Relaxed structures from a DFT study of the aqueous cleavage of the Si-N bond of Si(OH)-NH at a corner of the cage Si4(NH)6, whose other corners bear H (a cluster model of silicon nitride) by acid hydrolysis with H3O⁺; 3 further explicit waters

They can include metastable forms and fragments. Learned potentials proposed many of the starting structures.

The reactants' complex (19 H, 6 N, 5 O and 4 Si atoms, charge +1, singlet), relaxed in B3LYP-D4 in a continuum of water:
34
pbc="F F F"
O -0.855 2.242 -1.457
Si 0.328 1.356 -0.818
N 0.277 1.113 0.865
Si 1.488 0.079 1.559
N 3.016 0.662 0.977
Si 3.214 0.784 -0.746
N 2.886 -0.802 -1.402
Si 1.422 -1.549 -0.909
N 1.194 -1.49 0.812
N 0.154 -0.376 -1.518
N 1.901 1.797 -1.306
O -1.604 -1.912 1.463
O -3.208 1.407 -0.544
O -2.482 -1.278 -1.094
O -2.513 0.64 1.955
H -1.791 2.029 -1.172
H -0.66 1.068 1.284
H 1.409 0 3.024
H 3.379 1.464 1.501
H 4.53 1.294 -1.154
H 3.686 -1.421 -1.551
H 1.208 -2.885 -1.475
H 1.646 -2.276 1.291
H 0.234 -0.32 -2.544
H 1.979 2.117 -2.276
H -0.82 -0.748 -1.347
H -0.634 -1.865 1.282
H -1.745 -2.715 1.986
H -3.09 1.225 0.424
H -4.035 1.904 -0.638
H -2.907 -0.401 -0.992
H -2.329 -1.591 -0.175
H -2.283 -0.319 1.913
H -2.997 0.769 2.784

The products' complex (19 H, 6 N, 5 O and 4 Si atoms, charge +1, singlet), relaxed in B3LYP-D4 in a continuum of water:
34
pbc="F F F"
O -0.614 -2.382 -2.224
Si -0.331 -1.578 -0.83
N 1.113 -0.653 -0.744
Si 1.401 1.029 -0.504
N -0.129 1.783 -0.86
Si -1.459 1.131 0.064
N -0.968 1.292 1.729
Si 0.585 1.571 2.373
N 1.757 1.45 1.147
N 0.887 0.23 3.608
N -1.613 -0.499 -0.463
O -1.342 -0.943 -4.361
O -0.717 1.593 -3.631
O 1.312 -2.302 2.553
O -0.118 -2.795 0.28
H -0.905 -1.855 -3.019
H 1.956 -1.228 -0.667
H 2.516 1.518 -1.334
H -0.067 2.804 -0.793
H -2.73 1.841 -0.153
H -1.705 1.139 2.422
H 0.723 2.768 3.222
H 2.726 1.659 1.394
H 1.75 0.394 4.145
H 0.987 -0.728 3.172
H -2.561 -0.851 -0.601
H -2.298 -0.96 -4.519
H -1.134 -0.003 -4.117
H 0.076 1.918 -4.085
H -0.496 1.638 -2.664
H 1.128 -2.993 3.207
H 0.131 0.164 4.304
H -0.635 -3.609 0.192
H 0.774 -2.541 1.761

An intermediate (19 H, 6 N, 5 O and 4 Si atoms, charge +1, singlet), relaxed in B3LYP-D4 in a continuum of water:
34
pbc="F F F"
O -1.635 2.115 0.733
Si -0.619 0.86 0.361
N -1.128 -0.555 -0.52
Si -0.499 -2.115 -0.117
N 1.23 -1.942 0.154
Si 1.722 -0.761 1.36
N 0.978 -1.331 2.827
Si -0.724 -1.539 2.726
N -1.114 -2.605 1.437
N -1.305 0.071 2.124
N 1.031 0.759 0.911
O 2.499 -1.363 -2.287
O -0.094 1.777 -1.202
O -1.731 3.849 -1.498
O 0.99 0.642 -3.227
H -1.758 2.83 0.078
H -1.247 -0.403 -1.522
H -0.803 -3.098 -1.171
H 1.657 -2.855 0.347
H 3.186 -0.666 1.478
H 1.332 -0.951 3.708
H -1.369 -1.874 4.004
H -2.055 -3.004 1.459
H -2.325 0.068 2.009
H 1.667 1.361 0.386
H 3.403 -1.082 -2.079
H 1.568 -0.109 -2.914
H -1.116 0.807 2.814
H -0.637 2.546 -1.515
H -1.361 4.746 -1.532
H 2.076 -1.56 -1.407
H -2.479 3.848 -2.115
H 0.328 0.234 -3.806
H 0.329 1.3 -2.003
